Relaxed point defects in Mo2Te3Se (P3m1)

Each is one defect in a periodic cell, named by the atoms that it adds and removes. Nearby atoms may have rearranged, and its site needn't be the most stable one. Unless it was free, the lattice is the bulk crystal's, which may come from another functional.

One Se vacancy (Mo18Se8Te27, charge -1, atomic moments summing to 0.9 μB), loosely relaxed in r2SCAN+rVV10:
53
Lattice="10.4427 0 0 5.2214 9.0437 0 0 0 13.9026" pbc="T T T"
Mo 3.451 0.012 0.014
Mo 6.987 0.01 0.034
Mo 5.214 2.976 0.021
Mo 6.968 6.042 0.014
Mo 10.427 6.001 0.031
Mo 13.911 6.028 0.027
Se 3.446 1.984 1.615
Se 6.992 2.007 1.609
Se 5.223 5.014 1.587
Se 8.71 4.988 1.597
Se 12.159 4.957 1.582
Se 10.44 8.039 1.583
Se 6.95 8.083 1.606
Se 13.961 8.075 1.605
Te 3.476 0.004 4.896
Te 6.964 0.004 4.896
Te 10.441 0.012 4.9
Te 5.218 3.016 4.899
Te 8.709 3.011 4.899
Te 12.174 3.011 4.898
Te 6.959 6.033 4.898
Te 10.441 6.027 4.895
Te 13.918 6.031 4.893
Mo 3.481 2.014 6.719
Mo 6.968 2.017 6.718
Mo 10.444 2.017 6.733
Mo 5.22 5.033 6.715
Mo 8.705 5.027 6.718
Mo 12.188 5.028 6.717
Mo 6.964 8.047 6.719
Mo 10.445 8.045 6.713
Mo 13.928 8.043 6.718
Te 3.483 -0.001 8.535
Te 6.96 -0.001 8.532
Te 10.441 -0.001 8.541
Te 1.742 3.017 8.542
Te 5.22 3.018 8.533
Te 8.697 3.018 8.543
Te 6.958 6.03 8.533
Te 10.442 6.032 8.532
Te 13.922 6.03 8.537
Te 3.491 2.003 12.051
Te 6.945 1.998 12.062
Te 10.429 2.022 12.129
Te 5.213 5.018 12.12
Te 12.183 5.014 12.087
Te 8.693 5.05 12.062
Te 6.958 8.033 12.063
Te 10.454 8.032 12.12
Te 13.932 8.036 12.09
Mo 1.785 2.964 13.869
Mo 8.638 3.043 13.866
Mo 5.252 9.028 13.885

One Te vacancy (Mo18Se9Te26, charge -2), relaxed in r2SCAN+rVV10:
53
Lattice="10.4427 0 0 5.2214 9.0437 0 0 0 13.9026" pbc="T T T"
Mo 8.922 3.078 0.02
Mo 11.919 3.051 0
Mo 10.436 6.036 0.002
Mo 8.684 8.992 0.002
Mo 12.2 9.019 0.002
Mo 5.257 9.014 0.122
Se 3.397 2.041 1.515
Se 7.036 2.05 1.529
Se 5.225 5.003 1.546
Se 8.699 5.014 1.584
Se 12.176 5.004 1.577
Se 6.982 7.972 1.607
Se 10.449 8.047 1.597
Se 13.926 7.994 1.597
Se 10.433 1.952 1.683
Te 3.477 0.004 4.902
Te 6.959 0.005 4.899
Te 5.217 3.008 4.888
Te 8.695 3.019 4.897
Te 12.186 3.024 4.893
Te 3.48 6.026 4.904
Te 6.957 6.023 4.904
Te 10.438 6.036 4.902
Te 5.22 9.036 4.896
Mo 3.483 2.019 6.722
Mo 6.96 2.017 6.723
Mo 10.447 2.014 6.706
Mo 5.224 5.015 6.724
Mo 8.705 5.03 6.725
Mo 12.182 5.031 6.723
Mo 6.962 8.042 6.723
Mo 10.445 8.047 6.723
Mo 13.928 8.047 6.722
Te 3.477 0.003 8.541
Te 6.964 0.004 8.542
Te 10.442 0.011 8.538
Te 5.219 3.009 8.547
Te 8.709 3.01 8.537
Te 12.173 3.013 8.537
Te 3.481 6.029 8.538
Te 6.959 6.028 8.54
Te 10.442 6.034 8.538
Te 8.786 4.994 12.02
Te 12.108 4.997 12.034
Te 3.327 2.017 12.127
Te 7.103 2.027 12.126
Te 5.214 4.985 12.057
Te 6.912 8.104 12.08
Te 10.452 8.059 12.081
Te 13.992 8.102 12.103
Mo 5.214 2.999 13.898
Mo 6.981 6.005 13.864
Mo 13.907 6.004 13.877

One Mo vacancy (Mo17Se9Te27, charge -4), relaxed in r2SCAN+rVV10:
53
Lattice="10.4427 0 0 5.2214 9.0437 0 0 0 13.9026" pbc="T T T"
Se 3.487 2.002 1.533
Se 6.974 2.009 1.542
Se 10.447 1.999 1.522
Se 5.228 5.019 1.51
Se 8.715 5.026 1.54
Se 12.188 5.026 1.54
Se 6.969 8.031 1.541
Se 10.453 8.036 1.524
Se 13.934 8.042 1.554
Te 5.155 3.033 4.858
Te 3.456 5.936 4.877
Te 6.942 5.964 4.921
Te 5.264 8.95 4.923
Te 3.476 0.009 4.978
Te 7.062 0.061 5.047
Te 10.441 6.059 4.964
Te 8.757 3.033 5.074
Te 11.951 2.894 5.212
Mo 14.026 7.844 6.749
Mo 3.583 2.035 6.793
Mo 6.839 2.196 6.769
Mo 5.159 4.97 6.778
Mo 8.689 5.148 6.817
Mo 12.202 5.126 6.794
Mo 7.007 7.929 6.77
Mo 10.458 8.061 6.777
Te 0.039 0.015 8.512
Te 7.087 0.061 8.47
Te 12.102 2.986 8.544
Te 8.719 3.075 8.573
Te 6.913 6.011 8.629
Te 10.448 6.091 8.617
Te 8.697 9.034 8.574
Te 5.196 3.039 8.7
Te 3.487 5.987 8.672
Te 3.469 2.01 12
Te 6.981 2.012 11.999
Te 10.451 2.004 12.032
Te 5.229 5.026 12.03
Te 8.704 5.016 11.983
Te 12.194 5.01 12
Te 6.969 8.031 11.992
Te 10.455 8.042 12.017
Te 13.935 8.04 11.995
Mo 5.232 2.991 13.842
Mo 6.989 6.034 13.847
Mo 10.448 6.016 13.843
Mo 5.224 9.005 13.848
Mo 8.696 9.034 13.847
Mo 6.986 -0.001 13.853
Mo 1.755 3.027 13.858
Mo 8.695 3.03 13.853
Mo 13.916 6.05 13.851

One Mo vacancy (Mo17Se9Te27, charge -2), relaxed in r2SCAN+rVV10:
53
Lattice="10.4427 0 0 5.2214 9.0437 0 0 0 13.9026" pbc="T T T"
Se 5.232 5.022 1.547
Se 3.485 2.008 1.554
Se 6.972 2.015 1.561
Se 10.443 2.004 1.559
Se 8.715 5.03 1.557
Se 12.185 5.019 1.56
Se 6.972 8.043 1.559
Se 10.461 8.047 1.558
Se 13.936 8.04 1.561
Te 5.157 3.032 4.865
Te 3.465 5.953 4.878
Te 6.916 5.998 4.871
Te 10.452 6.077 4.925
Te 8.74 9.03 4.933
Te 7.095 0.068 5.037
Te 8.712 3.122 5.01
Te 5.32 8.977 4.983
Te 11.911 2.859 5.128
Mo 3.53 1.982 6.761
Mo 6.869 2.192 6.76
Mo 5.169 4.98 6.761
Mo 12.168 5.085 6.759
Mo 8.679 5.206 6.759
Mo 7.099 7.924 6.762
Mo 14.053 7.869 6.759
Mo 10.478 8.064 6.76
Te 11.906 2.86 8.362
Te 7.095 0.068 8.474
Te 8.713 3.117 8.522
Te 5.318 8.982 8.541
Te 5.159 3.029 8.649
Te 3.466 5.957 8.635
Te 10.451 6.078 8.59
Te 8.742 9.034 8.585
Te 6.92 5.993 8.65
Te 3.476 2.008 12.036
Te 6.976 2.015 12.026
Te 10.444 2.008 12.035
Te 5.23 5.028 12.047
Te 8.713 5.027 12.032
Te 12.185 5.017 12.04
Te 6.974 8.04 12.031
Te 10.464 8.047 12.032
Te 13.935 8.038 12.029
Mo 6.977 0.006 13.873
Mo 1.737 3.008 13.876
Mo 5.228 3.006 13.867
Mo 8.705 3.017 13.873
Mo 3.481 6.027 13.874
Mo 6.975 6.035 13.873
Mo 10.451 6.035 13.87
Mo 5.229 9.036 13.868
Mo 8.714 9.039 13.871

One Mo vacancy (Mo17Se9Te27, charge -3, atomic moments summing to 0.9 μB), loosely relaxed in r2SCAN+rVV10:
53
Lattice="10.4427 0 0 5.2214 9.0437 0 0 0 13.9026" pbc="T T T"
Se 3.489 2.004 1.539
Se 6.974 2.011 1.548
Se 10.443 2.001 1.536
Se 5.232 5.021 1.525
Se 8.715 5.027 1.546
Se 12.185 5.024 1.544
Se 6.97 8.037 1.547
Se 10.453 8.04 1.538
Se 13.934 8.04 1.552
Te 5.176 3.038 4.853
Te 3.472 5.952 4.873
Te 6.93 5.972 4.903
Te 3.489 0.001 4.964
Te 10.441 6.063 4.954
Te 5.288 8.964 4.952
Te 7.068 0.061 5.052
Te 8.756 3.062 5.079
Te 11.96 2.895 5.169
Mo 3.587 2.024 6.773
Mo 6.851 2.19 6.778
Mo 5.165 4.973 6.774
Mo 12.207 5.124 6.776
Mo 8.67 5.161 6.797
Mo 7.027 7.918 6.764
Mo 14.035 7.858 6.761
Mo 10.454 8.054 6.772
Te 11.995 2.919 8.385
Te 7.077 0.056 8.477
Te 5.282 9.028 8.532
Te 8.711 3.096 8.571
Te 6.915 6.008 8.644
Te 10.451 6.079 8.605
Te 8.71 9.039 8.573
Te 5.185 3.04 8.691
Te 3.486 5.977 8.665
Te 3.472 2.007 12.019
Te 6.978 2.01 12.011
Te 10.45 2.007 12.032
Te 5.23 5.027 12.036
Te 8.708 5.023 12.005
Te 12.187 5.014 12.021
Te 6.97 8.036 12.007
Te 10.458 8.045 12.019
Te 13.934 8.039 12.009
Mo 6.975 0 13.862
Mo 1.746 3.016 13.868
Mo 5.234 2.999 13.851
Mo 8.698 3.024 13.857
Mo 6.983 6.035 13.857
Mo 10.445 6.027 13.852
Mo 13.921 6.038 13.859
Mo 5.227 9.019 13.855
Mo 8.704 9.036 13.854

One Mo vacancy (Mo17Se9Te27, charge -1, atomic moments summing to 0.9 μB), loosely relaxed in r2SCAN+rVV10:
53
Lattice="10.4427 0 0 5.2214 9.0437 0 0 0 13.9026" pbc="T T T"
Se 3.485 2.009 1.565
Se 6.973 2.013 1.569
Se 10.446 2.004 1.566
Se 5.227 5.02 1.557
Se 8.713 5.027 1.564
Se 12.188 5.019 1.567
Se 6.971 8.04 1.566
Se 10.462 8.045 1.564
Se 13.937 8.039 1.569
Te 6.921 6.004 4.849
Te 5.168 3.027 4.882
Te 3.464 5.97 4.891
Te 10.453 6.072 4.905
Te 8.736 9.033 4.91
Te 7.082 0.061 5.015
Te 8.708 3.145 4.986
Te 5.335 8.974 4.975
Te 11.894 2.853 5.115
Mo 3.503 1.964 6.748
Mo 12.144 5.074 6.75
Mo 8.675 5.227 6.748
Mo 10.465 8.054 6.749
Mo 6.91 2.171 6.751
Mo 5.185 4.995 6.751
Mo 7.117 7.912 6.753
Mo 14.05 7.914 6.75
Te 11.897 2.853 8.373
Te 7.079 0.06 8.479
Te 8.718 3.133 8.505
Te 5.334 8.971 8.536
Te 5.163 3.023 8.61
Te 3.464 5.969 8.604
Te 6.923 5.998 8.648
Te 10.453 6.073 8.588
Te 8.74 9.037 8.582
Te 3.479 2.008 12.048
Te 6.975 2.014 12.039
Te 10.446 2.008 12.045
Te 8.713 5.026 12.046
Te 12.187 5.019 12.05
Te 6.975 8.038 12.046
Te 10.462 8.046 12.049
Te 13.936 8.038 12.039
Te 5.227 5.025 12.057
Mo 6.979 0.005 13.881
Mo 1.739 3.008 13.883
Mo 5.227 3.005 13.879
Mo 8.706 3.014 13.882
Mo 3.481 6.029 13.882
Mo 6.972 6.03 13.882
Mo 10.451 6.03 13.881
Mo 5.228 9.037 13.878
Mo 8.712 9.041 13.882

One interstitial Se atom (Mo18Se10Te27, charge -2), relaxed in r2SCAN+rVV10:
55
Lattice="10.4427 0 0 5.2214 9.0437 0 0 0 13.9026" pbc="T T T"
Mo 3.484 0.009 0.128
Mo 6.959 0.001 0.098
Mo 10.433 0.002 0.125
Mo 12.188 3.031 0.133
Mo 10.462 6.047 0.1
Mo 13.906 6.044 0.1
Mo 5.253 3.043 0.23
Mo 8.667 3.055 0.232
Mo 6.972 5.994 0.239
Se 3.471 2.012 1.731
Se 10.455 2.018 1.718
Se 12.187 5.052 1.694
Se 10.458 8.048 1.682
Se 13.906 8.043 1.681
Se 6.965 8.062 1.724
Se 6.963 1.974 1.761
Se 5.176 5.061 1.755
Se 8.759 5.065 1.757
Te 6.961 0.013 4.733
Te 3.501 6.008 4.737
Te 10.417 6.007 4.734
Te 1.74 3.003 4.778
Te 5.243 3.017 4.806
Te 8.695 3.01 4.807
Te 6.962 6.012 4.795
Te 5.223 9.037 4.778
Te 8.699 9.039 4.776
Mo 12.179 5.068 6.522
Mo 10.479 8.006 6.523
Mo 13.888 8.01 6.526
Mo 3.492 2.011 6.595
Mo 6.972 1.998 6.617
Mo 10.446 2.005 6.598
Mo 5.226 5.031 6.616
Mo 8.707 5.024 6.615
Mo 6.964 8.033 6.592
Te 15.59 8.99 8.348
Te 5.217 3.005 8.428
Te 8.712 3.001 8.433
Te 12.185 3.089 8.353
Te 6.962 6.037 8.433
Te 10.461 6.033 8.394
Te 13.9 6.03 8.393
Te 8.768 8.998 8.352
Te 12.178 9.009 8.393
Se 1.737 1.004 10.356
Te 6.967 2.057 12.244
Te 5.255 5.025 12.249
Te 8.683 5.025 12.245
Te 12.189 5.014 12.166
Te 6.968 7.955 12.249
Te 10.43 8.063 12.165
Te 13.936 8.058 12.165
Te 3.565 2.07 12.256
Te 10.368 2.072 12.252

One interstitial Se atom (Mo18Se10Te27, charge -1, atomic moments summing to 0.8 μB), relaxed in r2SCAN+rVV10:
55
Lattice="10.4427 0 0 5.2214 9.0437 0 0 0 13.9026" pbc="T T T"
Mo 3.508 0.102 0.119
Mo 6.967 0.067 0.098
Mo 10.43 0.1 0.116
Mo 12.194 3.109 0.138
Mo 10.455 6.126 0.095
Mo 13.93 6.12 0.095
Mo 5.272 3.132 0.216
Mo 8.671 3.14 0.217
Mo 6.98 6.099 0.182
Se 3.494 2.099 1.73
Se 10.451 2.103 1.725
Se 12.195 5.132 1.686
Se 5.216 5.151 1.741
Se 8.735 5.153 1.742
Se 10.46 8.12 1.686
Se 13.923 8.116 1.682
Se 6.973 8.152 1.698
Se 6.972 2.047 1.75
Te 10.423 5.917 4.747
Te 12.174 8.985 4.744
Te 1.732 2.914 4.806
Te 5.227 2.94 4.807
Te 8.69 2.933 4.806
Te 3.477 5.918 4.752
Te 6.954 5.933 4.806
Te 8.699 8.949 4.779
Te 5.206 8.95 4.776
Mo 10.478 7.916 6.533
Mo 13.874 7.924 6.535
Mo 3.5 1.912 6.608
Mo 6.962 1.932 6.622
Mo 10.418 1.907 6.607
Mo 5.209 4.948 6.626
Mo 8.708 4.94 6.625
Mo 12.166 4.975 6.561
Mo 6.954 7.955 6.596
Te 15.568 8.888 8.346
Te 1.732 2.947 8.364
Te 5.211 2.927 8.443
Te 8.699 2.923 8.446
Te 3.448 5.951 8.41
Te 6.954 5.955 8.437
Te 10.45 5.952 8.418
Te 8.776 8.888 8.352
Te 12.17 8.934 8.398
Se 1.742 1.038 10.328
Te 6.975 2.126 12.235
Te 5.262 5.103 12.22
Te 8.693 5.105 12.217
Te 12.196 5.095 12.17
Te 6.975 8.107 12.229
Te 10.444 8.135 12.159
Te 13.941 8.133 12.161
Te 3.585 2.172 12.269
Te 10.367 2.175 12.261

One interstitial Te atom (Mo18Se9Te28, charge -2), loosely relaxed in r2SCAN+rVV10:
55
Lattice="10.4427 0 0 5.2214 9.0437 0 0 0 13.9026" pbc="T T T"
Mo 10.463 6.049 0.128
Mo 13.896 6.044 0.127
Mo 12.174 9.039 0.125
Mo 12.181 3.043 0.193
Mo 8.714 9.042 0.186
Mo 15.636 9.035 0.184
Mo 5.27 3.053 0.28
Mo 8.644 3.063 0.286
Mo 6.968 5.97 0.297
Se 12.183 5.062 1.734
Se 10.463 8.039 1.724
Se 13.889 8.033 1.722
Se 3.477 2.017 1.777
Se 6.956 1.96 1.801
Se 10.441 2.02 1.77
Se 5.16 5.061 1.797
Se 8.766 5.067 1.798
Se 6.961 8.05 1.773
Te 6.968 0.022 4.691
Te 1.746 3.015 4.734
Te 3.512 6.01 4.688
Te 10.414 6.008 4.687
Te 5.217 9.036 4.732
Te 8.714 9.036 4.73
Te 5.258 3.027 4.764
Te 8.694 3.018 4.761
Te 6.967 6.008 4.756
Mo 3.509 2.017 6.541
Mo 10.439 2.015 6.542
Mo 12.183 5.093 6.467
Mo 6.971 8.026 6.537
Mo 10.503 7.996 6.472
Mo 13.872 7.997 6.476
Mo 6.981 2 6.587
Mo 5.229 5.036 6.587
Mo 8.71 5.024 6.585
Te 12.19 3.119 8.268
Te 8.799 8.984 8.27
Te 15.572 8.98 8.261
Te 5.217 3.003 8.4
Te 8.723 3 8.407
Te 6.967 6.046 8.404
Te 10.468 6.035 8.36
Te 13.898 6.031 8.363
Te 12.182 9.006 8.362
Te 1.736 1.004 10.342
Te 12.182 5.002 12.194
Te 10.415 8.067 12.192
Te 13.939 8.062 12.194
Te 3.582 2.082 12.342
Te 6.963 2.06 12.276
Te 10.339 2.082 12.338
Te 5.255 5.023 12.285
Te 8.674 5.022 12.285
Te 6.962 7.925 12.333

One interstitial Te atom (Mo18Se9Te28, charge -1, atomic moments summing to 0.8 μB), loosely relaxed in r2SCAN+rVV10:
55
Lattice="10.4427 0 0 5.2214 9.0437 0 0 0 13.9026" pbc="T T T"
Mo 6.959 0.049 0.127
Mo 10.451 6.112 0.124
Mo 13.92 6.104 0.125
Mo 3.513 0.083 0.176
Mo 10.409 0.08 0.172
Mo 12.189 3.103 0.197
Mo 6.975 6.059 0.241
Mo 5.283 3.125 0.276
Mo 8.646 3.135 0.278
Se 12.188 5.127 1.724
Se 6.966 8.13 1.744
Se 10.463 8.1 1.722
Se 13.903 8.094 1.718
Se 6.965 2.017 1.799
Se 3.495 2.087 1.782
Se 10.439 2.094 1.772
Se 5.199 5.14 1.786
Se 8.74 5.142 1.787
Te 3.491 5.931 4.703
Te 10.423 5.929 4.698
Te 5.205 8.962 4.732
Te 8.711 8.965 4.728
Te 12.18 9.01 4.692
Te 1.739 2.935 4.765
Te 5.245 2.963 4.773
Te 8.691 2.952 4.77
Te 6.962 5.94 4.772
Mo 12.173 5.016 6.505
Mo 10.5 7.922 6.473
Mo 13.86 7.929 6.478
Mo 6.963 7.964 6.539
Mo 3.52 1.929 6.553
Mo 6.971 1.946 6.59
Mo 10.414 1.925 6.553
Mo 5.214 4.968 6.593
Mo 8.716 4.956 6.592
Te 1.74 3.003 8.266
Te 8.805 8.891 8.271
Te 15.554 8.889 8.262
Te 5.214 2.94 8.408
Te 8.712 2.935 8.412
Te 3.451 5.97 8.375
Te 6.962 5.978 8.401
Te 10.46 5.972 8.378
Te 12.174 8.945 8.358
Te 1.74 1.033 10.325
Te 12.188 5.07 12.203
Te 10.428 8.124 12.191
Te 13.941 8.12 12.193
Te 6.97 2.115 12.276
Te 10.338 2.173 12.342
Te 5.259 5.084 12.261
Te 8.682 5.085 12.258
Te 6.966 8.053 12.322
Te 3.599 2.17 12.352

One interstitial Mo atom (Mo19Se9Te27, charge +4, atomic moments summing to 1.9 μB), relaxed in r2SCAN+rVV10:
55
Lattice="10.4427 0 0 5.2214 9.0437 0 0 0 13.9026" pbc="T T T"
Se 3.528 2.039 1.5
Se 6.96 2.01 1.513
Se 10.384 2.025 1.495
Se 5.221 5.018 1.516
Se 8.698 5.019 1.533
Se 12.18 5.038 1.526
Se 6.945 7.973 1.497
Se 10.452 8.027 1.528
Se 13.901 8.024 1.524
Mo 1.743 1.001 2.961
Te 10.436 6.028 4.831
Te 0.036 0.025 4.924
Te 3.457 0.024 4.922
Te 6.964 0.019 4.87
Te 1.745 2.989 4.912
Te 5.228 3.023 4.883
Te 8.694 3.025 4.878
Te 3.497 6.036 4.871
Te 6.966 6.023 4.88
Mo 3.51 2.038 6.731
Mo 6.968 2.027 6.705
Mo 10.421 2.04 6.728
Mo 5.234 5.025 6.704
Mo 8.731 5.041 6.695
Mo 12.175 5.054 6.668
Mo 6.97 8.017 6.728
Mo 10.464 8.024 6.67
Mo 13.92 8.052 6.677
Te 10.433 -0.001 8.524
Te 5.234 3.025 8.547
Te 8.689 3.032 8.54
Te 12.183 3.043 8.524
Te 6.969 6.014 8.538
Te 10.46 6.04 8.519
Te 13.909 6.039 8.501
Te 8.724 9.036 8.521
Te 12.18 9.035 8.509
Te 3.476 2.006 12.021
Te 6.959 2.003 11.995
Te 10.432 2.009 12.019
Te 5.22 5.019 11.993
Te 8.696 5.021 11.991
Te 12.173 5.017 12.01
Te 6.957 8.027 12.021
Te 10.43 8.032 12.011
Te 13.913 8.029 12
Mo 5.244 3.025 13.847
Mo 8.661 3.035 13.848
Mo 13.917 6.02 13.847
Mo 12.174 9.034 13.849
Mo 15.63 9.022 13.848
Mo 12.173 3.026 13.859
Mo 6.961 5.977 13.851
Mo 10.425 6.018 13.853
Mo 8.708 9.026 13.86

One interstitial Mo atom (Mo19Se9Te27, charge +2), loosely relaxed in r2SCAN+rVV10:
55
Lattice="10.4427 0 0 5.2214 9.0437 0 0 0 13.9026" pbc="T T T"
Mo 1.741 3.016 0.013
Mo 5.22 3.011 0.009
Mo 8.707 3.01 0.009
Mo 6.963 6.032 0.01
Mo 10.451 6.032 0.007
Mo 13.92 6.033 0.008
Mo 5.22 9.04 0.012
Mo 8.706 9.039 0.01
Mo 12.186 9.035 0.007
Se 3.484 2.008 1.59
Se 6.966 2.003 1.579
Se 10.449 2.009 1.593
Se 5.219 5.029 1.581
Se 8.713 5.028 1.578
Se 12.188 5.029 1.594
Se 6.966 8.042 1.592
Se 10.451 8.04 1.593
Se 13.924 8.039 1.596
Te 5.301 3.06 4.694
Te 8.609 3.072 4.719
Te 6.966 5.909 4.724
Te 10.423 6.013 4.837
Te 6.955 0.019 4.9
Te 12.176 3.07 4.861
Te 3.496 6.008 4.886
Te 8.748 9.005 4.867
Te 15.624 9.014 4.882
Mo 1.761 1.021 6.683
Mo 6.945 2.102 6.7
Mo 3.867 2.237 6.692
Mo 10.079 2.232 6.692
Mo 5.28 4.965 6.698
Mo 8.69 5.009 6.699
Mo 12.156 5.076 6.691
Mo 6.972 7.614 6.689
Mo 10.472 7.98 6.692
Mo 13.892 8.009 6.69
Te 6.956 0.014 8.484
Te 12.177 3.069 8.515
Te 3.493 6.009 8.495
Te 10.429 6.014 8.547
Te 8.747 9.004 8.511
Te 15.624 9.012 8.493
Te 5.298 3.058 8.696
Te 8.614 3.068 8.67
Te 6.968 5.914 8.663
Te 3.481 2.01 12.085
Te 6.967 2.007 12.088
Te 10.45 2.009 12.085
Te 5.222 5.029 12.09
Te 8.71 5.028 12.09
Te 12.189 5.024 12.08
Te 6.965 8.044 12.083
Te 10.447 8.04 12.076
Te 13.928 8.04 12.076

One interstitial Mo atom (Mo19Se9Te27, charge +5, atomic moments summing to 1 μB), loosely relaxed in r2SCAN+rVV10:
55
Lattice="10.4427 0 0 5.2214 9.0437 0 0 0 13.9026" pbc="T T T"
Se 3.538 2.048 1.503
Se 6.967 2.013 1.509
Se 10.377 2.032 1.503
Se 5.225 5.027 1.513
Se 8.702 5.027 1.541
Se 12.182 5.042 1.521
Se 6.943 7.974 1.503
Se 10.455 8.032 1.524
Se 13.909 8.031 1.514
Mo 1.754 1.012 2.934
Te 10.437 6.026 4.839
Te 0.044 0.026 4.908
Te 3.446 0.014 4.911
Te 6.96 -0.001 4.867
Te 1.738 2.979 4.914
Te 5.222 3.017 4.879
Te 8.691 3.02 4.883
Te 3.481 6.031 4.86
Te 6.959 6.014 4.883
Mo 3.522 2.028 6.719
Mo 6.958 2.001 6.697
Mo 10.415 2.029 6.726
Mo 5.204 5.031 6.699
Mo 8.733 5.044 6.695
Mo 12.183 5.047 6.668
Mo 6.967 8.006 6.725
Mo 10.447 8.03 6.669
Mo 13.929 8.043 6.671
Te 5.231 3.019 8.538
Te 8.684 3.024 8.533
Te 12.185 3.036 8.517
Te 6.959 6.006 8.535
Te 10.46 6.039 8.517
Te 13.9 6.039 8.51
Te 8.718 9.031 8.524
Te 12.178 9.022 8.503
Te 15.655 9.036 8.527
Te 3.48 2.013 12.032
Te 6.968 2.012 12
Te 10.44 2.016 12.021
Te 5.227 5.028 11.999
Te 8.701 5.03 11.992
Te 12.173 5.017 12.014
Te 6.963 8.037 12.023
Te 10.427 8.04 12.017
Te 13.918 8.035 12.001
Mo 5.251 3.032 13.86
Mo 8.668 3.047 13.859
Mo 12.176 3.028 13.868
Mo 6.969 5.984 13.861
Mo 10.421 6.019 13.856
Mo 13.917 6.026 13.853
Mo 8.709 9.033 13.869
Mo 12.176 9.036 13.854
Mo 15.638 9.031 13.854

One interstitial Mo atom (Mo19Se9Te27, charge +3, atomic moments summing to 2.8 μB), loosely relaxed in r2SCAN+rVV10:
55
Lattice="10.4427 0 0 5.2214 9.0437 0 0 0 13.9026" pbc="T T T"
Se 3.503 2.016 1.459
Se 6.972 2.015 1.507
Se 10.41 2.02 1.49
Se 5.234 5.024 1.51
Se 8.716 5.03 1.52
Se 12.19 5.039 1.515
Se 6.952 8.004 1.493
Se 10.463 8.033 1.514
Se 13.919 8.031 1.51
Mo 1.797 1.029 3.026
Te 0.019 0.014 4.909
Te 6.954 0.002 4.883
Te 1.73 2.995 4.94
Te 5.211 3.016 4.898
Te 8.681 3.016 4.898
Te 6.946 6.018 4.899
Te 10.425 6.023 4.859
Te 13.915 6.029 4.878
Te 3.46 0.011 4.952
Mo 3.497 2.03 6.749
Mo 6.948 2.011 6.719
Mo 10.415 2.017 6.736
Mo 5.206 5.024 6.718
Mo 8.709 5.034 6.712
Mo 12.167 5.048 6.694
Mo 6.949 8.02 6.738
Mo 10.454 8.02 6.696
Mo 13.922 8.043 6.693
Te 8.677 3.018 8.543
Te 12.164 3.03 8.536
Te 6.95 6.012 8.543
Te 10.441 6.029 8.531
Te 13.898 6.035 8.521
Te 8.706 9.03 8.536
Te 12.176 9.028 8.522
Te 15.643 9.035 8.54
Te 5.218 3.02 8.56
Te 3.491 2.016 12.005
Te 6.969 2.018 11.985
Te 10.435 2.018 11.995
Te 5.239 5.025 11.987
Te 8.709 5.03 11.982
Te 12.19 5.03 11.987
Te 6.968 8.029 11.997
Te 10.453 8.039 11.988
Te 13.924 8.035 11.983
Mo 6.964 0.001 13.827
Mo 5.255 3.032 13.838
Mo 8.68 3.04 13.834
Mo 12.171 3.04 13.823
Mo 3.487 6.023 13.826
Mo 6.976 5.995 13.838
Mo 10.447 6.028 13.829
Mo 8.721 9.018 13.823
Mo 15.643 9.03 13.82

One interstitial Mo atom (Mo19Se9Te27, charge +1, atomic moments summing to 0.9 μB), relaxed in r2SCAN+rVV10:
55
Lattice="10.4427 0 0 5.2214 9.0437 0 0 0 13.9026" pbc="T T T"
Mo 1.741 3.016 0.004
Mo 5.22 3.01 0.001
Mo 8.707 3.009 0
Mo 6.962 6.031 0.002
Mo 5.22 9.039 0.002
Mo 8.707 9.038 0.001
Se 3.483 2.007 1.584
Se 6.965 2 1.571
Se 10.448 2.008 1.586
Se 5.218 5.028 1.574
Se 8.713 5.027 1.572
Se 12.187 5.029 1.586
Se 6.965 8.042 1.585
Se 10.449 8.039 1.585
Se 13.925 8.039 1.587
Te 5.315 3.067 4.708
Te 8.606 3.066 4.727
Te 6.961 5.916 4.733
Te 6.956 0.013 4.898
Te 12.181 3.072 4.879
Te 3.492 6.012 4.888
Te 10.416 6.009 4.861
Te 8.754 9.009 4.887
Te 15.623 9.017 4.905
Mo 1.77 1.028 6.692
Mo 6.959 2.102 6.706
Mo 3.878 2.244 6.699
Mo 10.083 2.238 6.699
Mo 5.294 4.976 6.705
Mo 8.645 4.986 6.706
Mo 12.16 5.078 6.7
Mo 6.977 7.618 6.699
Mo 10.479 7.982 6.702
Mo 13.883 8.005 6.7
Te 6.957 0.01 8.506
Te 12.182 3.072 8.514
Te 3.49 6.011 8.512
Te 10.419 6.008 8.542
Te 8.751 9.008 8.507
Te 15.625 9.014 8.488
Te 5.311 3.064 8.696
Te 8.611 3.062 8.678
Te 6.96 5.919 8.672
Te 3.48 2.009 12.076
Te 6.965 2.005 12.08
Te 10.449 2.008 12.076
Te 5.221 5.027 12.082
Te 8.709 5.027 12.082
Te 12.187 5.023 12.069
Te 6.965 8.042 12.074
Te 10.446 8.039 12.064
Te 13.928 8.039 12.064
Mo 10.451 6.032 13.9
Mo 13.919 6.032 13.901
Mo 12.186 9.033 13.9
